Tetragonal Cd4AsPAt2 from first principles

This crystal was built from Zn2PAt (I-42d; itself a constructed crystal) by replacing Zn by Cd, then replacing 50% of the P by As in an ordered pattern.

HSE06: hybrid DFT (our DFT code), gave the structure
r2SCAN: meta-GGA DFT (our DFT code), relaxed for itself
PET-MAD-S 1.6+D3(BJ): machine-learned potential, relaxed for itself

Computing times, on virtual CPUs of a shared AMD EPYC server
Method | k-points | One run
HSE06 (our DFT code) | 4×4×4 | 2 min on 6 CPUs
r2SCAN (our DFT code) | 5×5×5 | 2.7 min on 1 CPU
SCAN (VASP) | 5×5×5 | not given
r2SCAN-L (VASP) | 5×5×5 | not given
PET-MAD-S 1.6+D3(BJ) | n/a | under 1 s on 1 CPU
One run is the wall time to compute the 8-atom cell from scratch, at fixed geometry with those k-points, plus any analysis of its bands, orbitals and charges, which differs between methods. Semilocal runs correct the energies, forces and stresses of HSE06 (our DFT code) for a coarse k-mesh, and a single run's time leaves them out.

The formation energy's elemental references include orthorhombic P. Spin-orbit coupling splits the 6p bands of At by 2 eV or more, so the gaps, masses and densities of states of a method without it are rough.

The crystal is tetragonal (I-4). Its primitive cell in extended XYZ format, in Å:
8
Lattice="-3.2825 3.2825 6.4162 3.2825 -3.2825 6.4162 3.2825 3.2825 -6.4162" pbc="T T T"
As 0 3.283 3.208
P 0 0 0
Cd 1.676 2.222 4.839
Cd 2.222 -1.676 7.994
Cd 1.606 1.061 -1.577
Cd 1.061 4.959 1.577
At 3.283 0 3.208
At 0 0 6.416

Property | Method and value
Band gap (eV) | HSE06 gives 1.21, r2SCAN gives 0.90
Formation energy (eV/atom) | HSE06 gives −0.486, r2SCAN gives −0.438, PET-MAD-S 1.6+D3(BJ) gives −0.363
Volume per atom (Å³) | HSE06 gives 34.57, r2SCAN gives 34.22, PET-MAD-S 1.6+D3(BJ) gives 33.40
Bulk modulus (GPa) | PET-MAD-S 1.6+D3(BJ) gives 35
Harmonic-mean electron mass (m_e) | r2SCAN gives 0.083

In HSE06 the gap is direct. Local-orbital LDA in the program PySCF disagrees on the band gap, giving 0.31 eV. All-electron WC in the program FLEUR disagrees on the band gap, giving 0.34 eV.

At 0 K, HSE06 finds no imaginary vibration at the zone centre.